Relaxed structures from a DFT study of O on N's site at the I1 stacking fault on (0001) in AlN (P63mc)

They can include metastable forms and reference structures, such as a clean host or a free molecule. Learned potentials proposed many of the starting structures, and made any amorphous part.

A guest at one site (Al132N131O, charge +1), relaxed in r2SCAN:
264
Lattice="9.3213 -5.3817 0 0 10.7633 0 -1.5536 0.8969 27.4203" pbc="T T T"
N 4.66 -2.69 1.888
N 7.768 -2.691 1.889
N 0.001 0.001 1.892
N 3.106 0.001 1.892
N 6.214 0.001 1.888
N 1.554 2.69 1.892
N 4.661 2.691 1.889
N 7.768 2.691 1.888
N 0 5.381 1.888
N 3.107 5.381 1.888
N 6.215 5.382 1.888
N 1.554 8.073 1.889
Al 7.767 -4.484 2.469
Al 3.107 -1.794 2.469
Al 6.214 -1.793 2.468
Al 1.554 0.897 2.472
Al 4.661 0.897 2.469
Al 7.768 0.897 2.468
Al -0.001 3.589 2.469
Al 3.108 3.589 2.469
Al 6.215 3.588 2.468
Al 1.554 6.278 2.468
Al 4.661 6.279 2.468
Al 0 8.969 2.469
N 7.768 -4.485 4.377
N 3.107 -1.793 4.377
N 6.214 -1.793 4.373
N 1.554 0.897 4.389
N 4.66 0.897 4.377
N 7.768 0.897 4.373
N 0.001 3.588 4.377
N 3.107 3.588 4.377
N 6.215 3.588 4.373
N 1.554 6.279 4.373
N 4.661 6.279 4.373
N 0 8.97 4.377
Al 3.112 -0.003 4.949
Al 1.554 2.697 4.949
Al -0.005 10.761 4.949
Al 4.662 -2.692 4.953
Al 7.766 -2.689 4.953
Al 6.216 0 4.953
Al 4.663 2.692 4.953
Al 7.766 2.69 4.953
Al 0 5.384 4.953
Al 3.107 5.384 4.953
Al 6.212 5.381 4.953
Al 1.554 8.07 4.953
N 4.659 -2.69 6.859
N 7.766 -2.69 6.858
N 0.003 0.002 6.875
N 3.104 0.002 6.875
N 6.213 0.001 6.859
N 1.554 2.687 6.875
N 4.662 2.692 6.858
N 7.769 2.692 6.859
N 0 5.38 6.859
N 3.107 5.38 6.859
N 6.215 5.383 6.859
N 1.554 8.071 6.858
Al 7.76 -4.479 7.438
Al 6.212 -1.792 7.442
Al 1.554 0.897 7.359
Al 4.668 0.903 7.438
Al 7.768 0.897 7.441
Al -0.009 3.592 7.438
Al 3.116 3.592 7.438
Al 6.217 3.589 7.442
Al 1.554 6.276 7.442
Al 4.661 6.279 7.441
Al 0.001 8.96 7.438
Al 3.106 8.96 7.438
N 7.782 -4.479 9.342
N 3.095 -1.784 9.342
N 6.21 -1.791 9.344
O 1.554 0.897 9.333
N 4.646 0.903 9.342
N 7.768 0.897 9.343
N 0.002 3.573 9.342
N 3.105 3.573 9.342
N 6.218 3.59 9.344
N 1.553 6.275 9.344
N 4.661 6.279 9.343
N 0.012 8.98 9.342
Al 7.759 -2.685 9.945
Al 6.217 0.001 9.94
Al 4.67 2.696 9.945
Al 7.767 2.689 9.94
Al -0.002 5.384 9.94
Al 3.109 5.384 9.94
Al 6.211 5.383 9.94
Al 1.553 8.062 9.945
Al 4.661 8.07 9.94
Al 3.158 -0.029 9.955
Al 1.553 2.751 9.955
Al -0.052 10.734 9.955
N 4.656 -2.688 11.833
N 7.766 -2.689 11.835
N 0.013 0.008 11.821
N 3.094 0.008 11.821
N 6.21 0.003 11.833
N 1.553 2.676 11.821
N 4.663 2.692 11.835
N 7.772 2.694 11.833
N 0 5.377 11.833
N 3.107 5.377 11.833
N 6.219 5.384 11.833
N 1.554 8.07 11.835
Al 7.765 -4.479 12.44
Al 6.211 -1.792 12.439
Al 4.663 0.902 12.44
Al 7.768 0.897 12.437
Al -0.006 3.588 12.44
Al 3.113 3.588 12.44
Al 6.218 3.59 12.439
Al 1.554 6.275 12.439
Al 4.661 6.279 12.437
Al 0.003 8.965 12.44
Al 3.104 8.965 12.44
Al 1.553 0.897 12.459
N 7.771 -4.485 14.339
N 3.107 -1.791 14.339
N 6.214 -1.794 14.341
N 1.554 0.897 14.346
N 4.658 0.896 14.339
N 7.768 0.897 14.339
N 0.002 3.586 14.339
N 3.105 3.586 14.339
N 6.214 3.588 14.341
N 1.554 6.279 14.341
N 4.661 6.279 14.339
N 0.001 8.973 14.339
Al 6.214 -3.588 14.955
Al 4.662 -0.897 14.957
Al 7.768 -0.896 14.955
Al -0.002 1.795 14.961
Al 3.109 1.795 14.961
Al 6.214 1.794 14.955
Al 1.554 4.486 14.957
Al 4.66 4.485 14.955
Al 7.767 4.484 14.957
Al 0 7.176 14.955
Al 3.107 7.176 14.955
Al 1.554 9.865 14.961
N 6.215 -3.588 16.847
N 1.554 -0.897 16.85
N 4.661 -0.897 16.848
N 7.769 -0.897 16.847
N 0 1.794 16.85
N 3.107 1.794 16.85
N 6.214 1.794 16.847
N 1.554 4.485 16.848
N 4.66 4.485 16.847
N 7.768 4.485 16.848
N 0 7.177 16.847
N 3.107 7.177 16.847
Al 7.767 -4.485 17.45
Al 6.215 -1.794 17.448
Al 7.768 0.897 17.448
Al 0 3.589 17.45
Al 6.214 3.588 17.448
Al 1.554 6.28 17.448
Al 4.661 6.279 17.448
Al -0.001 8.97 17.45
Al 3.108 -1.794 17.45
Al 1.554 0.897 17.451
Al 4.661 0.897 17.45
Al 3.107 3.589 17.45
N 7.768 -4.484 19.343
N 3.107 -1.794 19.344
N 6.214 -1.794 19.342
N 1.554 0.897 19.344
N 4.661 0.897 19.344
N 7.768 0.897 19.342
N 0 3.588 19.343
N 3.107 3.588 19.344
N 6.214 3.588 19.342
N 1.554 6.279 19.342
N 4.661 6.279 19.342
N 0 8.97 19.344
Al 6.214 -3.587 19.94
Al 1.554 -0.897 19.941
Al 4.661 -0.897 19.941
Al 7.768 -0.896 19.94
Al 0 1.794 19.941
Al 3.107 1.794 19.941
Al 6.214 1.794 19.94
Al 1.554 4.485 19.941
Al 4.661 4.485 19.94
Al 7.767 4.485 19.941
Al 0 7.176 19.94
Al 3.107 7.176 19.94
N 6.214 -3.587 21.837
N 1.554 -0.897 21.837
N 4.661 -0.897 21.837
N 7.768 -0.897 21.837
N 0 1.794 21.837
N 3.107 1.794 21.837
N 6.214 1.794 21.837
N 1.554 4.485 21.837
N 4.661 4.485 21.837
N 7.768 4.485 21.837
N 0 7.176 21.837
N 3.107 7.176 21.837
Al 7.768 -4.484 22.43
Al 3.107 -1.794 22.43
Al 6.214 -1.794 22.43
Al 1.554 0.897 22.43
Al 4.661 0.897 22.43
Al 7.768 0.897 22.43
Al 0 3.588 22.43
Al 3.107 3.588 22.43
Al 6.214 3.588 22.43
Al 1.554 6.279 22.43
Al 4.661 6.279 22.43
Al 0 8.97 22.43
N 7.768 -4.484 24.33
N 3.107 -1.793 24.329
N 6.214 -1.794 24.33
N 1.553 0.897 24.33
N 4.661 0.897 24.329
N 7.768 0.897 24.329
N 0 3.588 24.329
N 3.107 3.588 24.33
N 6.214 3.588 24.329
N 1.554 6.279 24.329
N 4.661 6.279 24.329
N 0 8.97 24.329
Al 6.214 -3.588 24.918
Al 1.553 -0.896 24.918
Al 4.661 -0.897 24.918
Al 7.768 -0.897 24.918
Al 0 1.794 24.919
Al 3.107 1.794 24.918
Al 6.214 1.794 24.918
Al 1.553 4.485 24.918
Al 4.661 4.485 24.918
Al 7.768 4.485 24.918
Al 0 7.176 24.918
Al 3.107 7.176 24.918
N 6.215 -3.588 26.82
N 1.553 -0.896 26.82
N 4.661 -0.897 26.82
N 7.768 -0.897 26.82
N 0 1.794 26.821
N 3.107 1.794 26.82
N 6.214 1.794 26.819
N 1.553 4.485 26.82
N 4.661 4.485 26.82
N 7.768 4.486 26.82
N 0 7.176 26.82
N 3.107 7.176 26.819
Al 3.107 -1.794 27.404
Al 6.214 -1.794 27.404
Al -1.553 0.897 27.406
Al 1.553 0.897 27.406
Al 4.661 0.897 27.404
Al 0 3.588 27.406
Al 3.107 3.588 27.404
Al 6.214 3.588 27.404
Al -1.554 6.279 27.404
Al 1.554 6.279 27.404
Al 4.661 6.279 27.404
Al 0 8.97 27.404

A guest at one site (Al132N131O, charge +1), relaxed in r2SCAN:
264
Lattice="9.3213 -5.3817 0 0 10.7633 0 -1.5536 0.8969 27.4203" pbc="T T T"
N 4.661 -2.691 1.87
N 7.782 -2.696 1.869
N 0.003 0.015 1.869
N 3.105 0.015 1.869
N 6.218 -0.002 1.871
O 1.554 2.691 1.859
N 4.647 2.686 1.869
N 7.768 2.691 1.87
N 0.012 5.372 1.869
N 3.095 5.372 1.869
N 6.211 5.38 1.871
N 1.554 8.077 1.871
Al 3.109 -1.796 2.467
Al 6.212 -1.795 2.467
Al 1.554 0.838 2.481
Al 4.67 0.892 2.472
Al 7.767 0.9 2.467
Al -0.051 3.618 2.481
Al 3.159 3.618 2.481
Al 6.217 3.587 2.467
Al 1.554 6.289 2.472
Al 4.661 6.281 2.467
Al 7.759 6.273 2.472
Al -0.002 8.968 2.467
N 1.554 0.912 4.346
N 0.013 3.58 4.346
N 3.094 3.58 4.346
N 3.107 -1.789 4.359
N 6.219 -1.796 4.359
N 4.662 0.896 4.362
N 7.772 0.894 4.359
N 6.21 3.586 4.359
N 1.554 6.281 4.362
N 4.657 6.276 4.359
N 7.766 6.278 4.362
N 0 8.975 4.359
Al 4.661 -2.691 4.963
Al 7.766 -2.696 4.967
Al 3.113 0.001 4.967
Al 6.217 -0.002 4.965
Al 1.554 2.691 4.985
Al 4.663 2.686 4.967
Al 7.768 2.691 4.963
Al 0.003 5.386 4.967
Al 3.104 5.386 4.967
Al 6.211 5.38 4.965
Al 1.554 8.076 4.965
Al -0.005 10.764 4.967
N 4.661 -2.691 6.854
N 7.771 -2.689 6.854
N 0.003 0.002 6.854
N 3.104 0.002 6.854
N 6.214 0 6.856
N 1.554 2.691 6.862
N 4.657 2.692 6.854
N 7.768 2.691 6.854
N 0.001 5.378 6.854
N 3.107 5.378 6.854
N 6.215 5.382 6.856
N 1.554 8.072 6.856
Al 7.768 -4.485 7.46
Al 3.107 -1.794 7.459
Al 6.214 -1.794 7.459
Al 1.554 0.895 7.468
Al 4.661 0.897 7.46
Al 7.768 0.897 7.459
Al -0.001 3.589 7.468
Al 3.109 3.589 7.468
Al 6.214 3.588 7.459
Al 1.554 6.278 7.46
Al 4.661 6.279 7.459
Al 0 8.969 7.459
N 7.768 -4.485 9.351
N 3.107 -1.793 9.351
N 6.215 -1.794 9.351
N 1.554 0.897 9.356
N 4.66 0.897 9.351
N 7.768 0.897 9.351
N 0 3.588 9.356
N 3.107 3.588 9.356
N 6.214 3.587 9.351
N 1.554 6.278 9.351
N 4.66 6.278 9.351
N 0 8.97 9.351
Al 4.661 -2.691 9.953
Al 7.767 -2.691 9.955
Al -0.001 0 9.955
Al 3.108 0 9.955
Al 6.215 0 9.953
Al 1.554 2.691 9.958
Al 4.661 2.69 9.955
Al 7.768 2.691 9.953
Al 0 5.383 9.955
Al 3.107 5.383 9.955
Al 6.214 5.382 9.953
Al 1.554 8.073 9.953
N 4.661 -2.691 11.847
N 7.768 -2.691 11.849
N 0 0 11.849
N 3.107 0 11.849
N 6.214 0 11.847
N 4.661 2.691 11.849
N 7.768 2.691 11.847
N 0 5.382 11.849
N 3.107 5.382 11.849
N 6.214 5.382 11.847
N 1.554 8.073 11.847
N 1.554 2.691 11.85
Al 7.768 -4.485 12.446
Al 3.107 -1.794 12.446
Al 6.214 -1.794 12.446
Al 1.554 0.897 12.447
Al 4.661 0.897 12.446
Al 7.768 0.897 12.446
Al 0 3.588 12.446
Al 3.107 3.588 12.447
Al 6.215 3.588 12.446
Al 1.554 6.279 12.446
Al 4.661 6.279 12.446
Al 0 8.969 12.446
N 7.768 -4.485 14.355
N 3.107 -1.794 14.354
N 6.214 -1.794 14.354
N 1.554 0.897 14.355
N 4.661 0.897 14.355
N 7.768 0.897 14.354
N 0 3.588 14.355
N 3.107 3.588 14.355
N 6.214 3.588 14.354
N 1.554 6.279 14.355
N 4.661 6.279 14.354
N 0 8.969 14.354
Al 6.214 -3.588 14.959
Al 1.554 -0.897 14.959
Al 4.661 -0.897 14.959
Al 7.768 -0.897 14.96
Al 0 1.794 14.96
Al 3.107 1.794 14.96
Al 6.214 1.794 14.959
Al 1.554 4.485 14.96
Al 4.661 4.485 14.96
Al 7.768 4.485 14.959
Al 0 7.175 14.959
Al 3.107 7.175 14.959
N 6.214 -3.587 16.858
N 1.554 -0.897 16.858
N 4.661 -0.897 16.858
N 7.768 -0.897 16.858
N 0 1.794 16.858
N 3.107 1.794 16.858
N 6.214 1.794 16.858
N 1.553 4.485 16.858
N 4.661 4.485 16.858
N 7.768 4.485 16.858
N 0 7.176 16.858
N 3.107 7.176 16.858
Al 7.768 -4.484 17.447
Al 3.107 -1.794 17.446
Al 6.215 -1.794 17.447
Al 1.554 0.897 17.446
Al 4.661 0.897 17.446
Al 7.768 0.897 17.447
Al 0 3.588 17.447
Al 3.107 3.588 17.446
Al 6.214 3.588 17.446
Al 1.554 6.279 17.446
Al 4.661 6.279 17.446
Al 0 8.969 17.446
N 7.768 -4.484 19.348
N 3.107 -1.794 19.348
N 6.215 -1.794 19.349
N 1.553 0.897 19.348
N 4.661 0.897 19.348
N 7.768 0.896 19.349
N 0 3.588 19.349
N 3.107 3.588 19.348
N 6.214 3.588 19.348
N 1.553 6.278 19.348
N 4.661 6.279 19.348
N 0 8.969 19.348
Al 6.214 -3.588 19.933
Al 1.554 -0.897 19.932
Al 4.661 -0.897 19.932
Al 7.768 -0.897 19.934
Al 0 1.794 19.934
Al 3.107 1.794 19.932
Al 6.214 1.794 19.932
Al 1.553 4.485 19.934
Al 4.661 4.485 19.932
Al 7.768 4.485 19.932
Al 0 7.176 19.933
Al 3.107 7.176 19.932
N 6.214 -3.588 21.837
N 1.554 -0.896 21.836
N 4.661 -0.897 21.836
N 7.769 -0.897 21.84
N 0 1.795 21.84
N 3.107 1.794 21.837
N 6.215 1.794 21.836
N 1.553 4.484 21.84
N 4.66 4.485 21.836
N 7.768 4.485 21.836
N 0 7.176 21.837
N 3.107 7.176 21.836
Al 7.767 -4.485 22.417
Al 3.107 -1.794 22.416
Al 6.213 -1.794 22.417
Al 1.554 0.897 22.417
Al 4.661 0.897 22.416
Al 7.768 0.898 22.417
Al 0 3.588 22.42
Al 3.108 3.588 22.417
Al 6.214 3.588 22.416
Al 1.554 6.28 22.417
Al 4.66 6.278 22.416
Al 0 8.97 22.416
N 7.768 -4.485 24.325
N 3.107 -1.794 24.321
N 6.214 -1.793 24.325
N 1.553 0.897 24.325
N 4.661 0.897 24.321
N 7.768 0.897 24.325
N 0 3.588 24.336
N 3.107 3.588 24.325
N 6.214 3.588 24.321
N 1.554 6.278 24.325
N 4.66 6.279 24.321
N 0 8.97 24.321
Al 4.659 -0.896 24.901
Al 7.763 -0.894 24.897
Al 0 1.788 24.897
Al 3.109 1.793 24.9
Al 6.213 1.795 24.901
Al 1.559 4.488 24.897
Al 4.663 4.486 24.901
Al 7.767 4.483 24.901
Al 0 7.178 24.9
Al 3.109 7.177 24.901
Al 6.212 7.174 24.9
Al 1.554 9.865 24.901
N 1.553 -0.895 26.807
N 4.662 -0.897 26.807
N 7.771 -0.898 26.823
N 0 1.798 26.823
N 3.108 1.793 26.806
N 6.215 1.794 26.807
N 1.55 4.483 26.822
N 4.659 4.485 26.807
N 7.768 4.487 26.807
N 0 7.178 26.806
N 3.106 7.175 26.807
N 6.212 7.175 26.806
Al 0 3.588 27.306
Al 3.107 -1.793 27.388
Al 6.206 -1.799 27.385
Al 1.562 0.893 27.385
Al 4.663 0.896 27.39
Al 7.768 0.907 27.385
Al 3.115 3.583 27.385
Al 6.214 3.588 27.388
Al 1.552 6.289 27.385
Al 4.658 6.278 27.39
Al 7.759 6.275 27.385
Al 0 8.973 27.39

A guest at one site (Al132N131O, charge +1), relaxed in r2SCAN:
264
Lattice="9.3213 -5.3817 0 0 10.7633 0 -1.5536 0.8969 27.4203" pbc="T T T"
N 4.656 -2.688 1.869
N 7.766 -2.69 1.871
N 0.013 0.008 1.856
N 3.094 0.008 1.856
N 6.21 0.003 1.869
N 1.554 2.676 1.856
N 4.662 2.692 1.871
N 7.772 2.694 1.869
N 0 5.377 1.869
N 3.107 5.377 1.869
N 6.219 5.384 1.869
N 1.554 8.071 1.871
Al 7.765 -4.48 2.476
Al 6.211 -1.792 2.475
Al 1.554 0.897 2.495
Al 4.663 0.902 2.476
Al 7.768 0.897 2.473
Al -0.005 3.588 2.476
Al 3.112 3.588 2.476
Al 6.217 3.59 2.475
Al 1.554 6.275 2.475
Al 4.661 6.279 2.473
Al 0.003 8.965 2.476
Al 3.104 8.965 2.476
N 7.771 -4.486 4.364
N 3.107 -1.79 4.364
N 6.215 -1.794 4.365
N 1.554 0.897 4.371
N 4.657 0.896 4.364
N 7.768 0.897 4.364
N 0.003 3.586 4.364
N 3.104 3.586 4.364
N 6.214 3.588 4.365
N 1.554 6.279 4.365
N 4.661 6.279 4.364
N 0.001 8.973 4.364
Al 4.661 -2.691 4.969
Al 7.768 -2.691 4.969
Al 3.109 -0.001 4.977
Al 6.215 0 4.969
Al 1.554 2.693 4.977
Al 4.661 2.691 4.969
Al 7.768 2.691 4.969
Al 0 5.382 4.969
Al 3.107 5.382 4.969
Al 6.214 5.382 4.969
Al 1.554 8.073 4.969
Al -0.001 10.763 4.977
N 4.66 -2.69 6.86
N 7.768 -2.691 6.861
N 0 0 6.865
N 3.107 0 6.865
N 6.214 0.001 6.86
N 1.554 2.691 6.865
N 4.661 2.691 6.861
N 7.769 2.691 6.86
N 0 5.381 6.86
N 3.108 5.381 6.86
N 6.215 5.382 6.86
N 1.554 8.073 6.861
Al 7.767 -4.484 7.464
Al 3.107 -1.795 7.464
Al 6.214 -1.793 7.462
Al 1.554 0.897 7.467
Al 4.662 0.898 7.464
Al 7.768 0.897 7.462
Al 0 3.588 7.464
Al 3.108 3.588 7.464
Al 6.215 3.588 7.462
Al 1.554 6.278 7.462
Al 4.661 6.279 7.462
Al 0 8.969 7.464
N 7.768 -4.484 9.357
N 3.107 -1.794 9.357
N 6.214 -1.794 9.356
N 1.554 0.897 9.359
N 4.661 0.897 9.357
N 7.768 0.897 9.356
N 0 3.588 9.357
N 3.108 3.588 9.357
N 6.215 3.588 9.356
N 1.554 6.279 9.356
N 4.661 6.279 9.356
N 0 8.969 9.357
Al 4.661 -2.691 9.954
Al 7.768 -2.69 9.955
Al 0 0 9.955
Al 3.108 0 9.955
Al 6.215 0 9.954
Al 1.554 2.691 9.955
Al 4.661 2.691 9.955
Al 7.768 2.691 9.954
Al 0 5.382 9.954
Al 3.107 5.382 9.954
Al 6.214 5.382 9.954
Al 1.554 8.072 9.955
N 4.661 -2.691 11.851
N 7.768 -2.691 11.851
N 0 0 11.851
N 3.108 0 11.851
N 6.215 0 11.851
N 1.554 2.691 11.851
N 4.661 2.691 11.851
N 7.768 2.691 11.851
N 0 5.382 11.851
N 3.107 5.382 11.851
N 6.214 5.382 11.851
N 1.554 8.073 11.851
Al 7.768 -4.484 12.444
Al 3.107 -1.794 12.444
Al 6.215 -1.794 12.444
Al 1.554 0.897 12.444
Al 4.661 0.897 12.444
Al 7.768 0.897 12.444
Al 0 3.588 12.444
Al 3.107 3.588 12.444
Al 6.215 3.588 12.444
Al 1.554 6.279 12.444
Al 4.661 6.279 12.444
Al 0 8.97 12.444
N 7.768 -4.484 14.356
N 3.107 -1.794 14.356
N 6.214 -1.794 14.356
N 1.554 0.897 14.356
N 4.661 0.897 14.356
N 7.768 0.897 14.356
N 0 3.588 14.356
N 3.107 3.588 14.356
N 6.215 3.588 14.356
N 1.554 6.279 14.356
N 4.661 6.279 14.356
N 0 8.97 14.356
Al 6.215 -3.588 14.957
Al 1.554 -0.896 14.957
Al 4.661 -0.897 14.957
Al 7.768 -0.897 14.957
Al 0 1.794 14.958
Al 3.107 1.794 14.957
Al 6.214 1.794 14.957
Al 1.554 4.485 14.957
Al 4.661 4.485 14.957
Al 7.768 4.485 14.957
Al 0 7.176 14.957
Al 3.107 7.176 14.957
N 6.215 -3.588 16.859
N 1.554 -0.896 16.859
N 4.661 -0.897 16.858
N 7.768 -0.897 16.859
N 0 1.794 16.859
N 3.107 1.794 16.859
N 6.214 1.794 16.858
N 1.553 4.485 16.859
N 4.661 4.485 16.858
N 7.768 4.486 16.859
N 0 7.176 16.858
N 3.107 7.176 16.858
Al 7.768 -4.484 17.444
Al 3.107 -1.794 17.442
Al 6.214 -1.794 17.442
Al 1.553 0.898 17.443
Al 4.661 0.897 17.442
Al 7.768 0.897 17.442
Al 0 3.588 17.444
Al 3.107 3.588 17.442
Al 6.214 3.588 17.442
Al 1.554 6.279 17.442
Al 4.661 6.279 17.442
Al 0 8.97 17.442
N 7.769 -4.484 19.35
N 3.107 -1.793 19.346
N 6.214 -1.794 19.347
N 1.553 0.898 19.35
N 4.66 0.898 19.346
N 7.768 0.897 19.346
N 0 3.587 19.35
N 3.107 3.588 19.347
N 6.215 3.588 19.346
N 1.554 6.279 19.346
N 4.661 6.279 19.346
N 0 8.97 19.347
Al 6.213 -3.587 19.927
Al 1.554 -0.897 19.927
Al 4.66 -0.896 19.926
Al 7.767 -0.896 19.927
Al 0 1.794 19.93
Al 3.108 1.795 19.927
Al 6.214 1.794 19.926
Al 1.554 4.486 19.927
Al 4.661 4.485 19.926
Al 7.768 4.484 19.927
Al 0 7.175 19.926
Al 3.107 7.176 19.926
N 6.214 -3.588 21.835
N 1.554 -0.896 21.835
N 4.66 -0.896 21.831
N 7.768 -0.896 21.835
N 0 1.794 21.846
N 3.107 1.794 21.835
N 6.214 1.794 21.831
N 1.553 4.485 21.835
N 4.661 4.485 21.831
N 7.767 4.486 21.835
N 0 7.176 21.831
N 3.107 7.176 21.831
Al 3.108 -1.795 22.411
Al 6.212 -1.792 22.41
Al 1.559 0.894 22.407
Al 4.662 0.897 22.411
Al 7.767 0.899 22.411
Al 0 3.594 22.407
Al 3.109 3.59 22.41
Al 6.213 3.587 22.411
Al 1.554 6.281 22.411
Al 4.659 6.278 22.411
Al 7.762 6.276 22.407
Al 0 8.968 22.41
N 7.771 -4.482 24.333
N 3.106 -1.793 24.317
N 6.212 -1.792 24.316
N 1.55 0.9 24.333
N 4.659 0.898 24.317
N 7.768 0.896 24.317
N 0 3.584 24.333
N 3.108 3.589 24.316
N 6.215 3.589 24.317
N 1.553 6.278 24.317
N 4.662 6.28 24.317
N 0 8.968 24.316
Al 0 1.794 24.816
Al 6.206 -3.582 24.895
Al 4.658 -0.895 24.9
Al 7.759 -0.892 24.895
Al 3.115 1.8 24.895
Al 6.214 1.794 24.898
Al 1.562 4.489 24.895
Al 4.663 4.487 24.9
Al 7.768 4.476 24.895
Al 0 7.173 24.9
Al 3.107 7.176 24.898
Al 1.553 9.858 24.895
N 6.228 -3.582 26.799
N 1.541 -0.887 26.799
N 4.657 -0.894 26.801
N 7.77 -0.911 26.799
O 0 1.794 26.789
N 3.093 1.8 26.799
N 6.214 1.794 26.8
N 1.551 4.47 26.799
N 4.664 4.487 26.801
N 7.779 4.495 26.799
N 0 7.172 26.801
N 3.107 7.176 26.8
Al 6.205 -1.788 27.402
Al 1.605 0.868 27.411
Al 4.663 0.898 27.397
Al 7.765 0.899 27.397
Al 0 3.648 27.411
Al 3.116 3.594 27.402
Al 6.213 3.586 27.397
Al 7.716 6.249 27.411
Al 1.555 6.281 27.397
Al 4.658 6.28 27.397
Al 0 8.96 27.402
Al 3.107 8.967 27.397
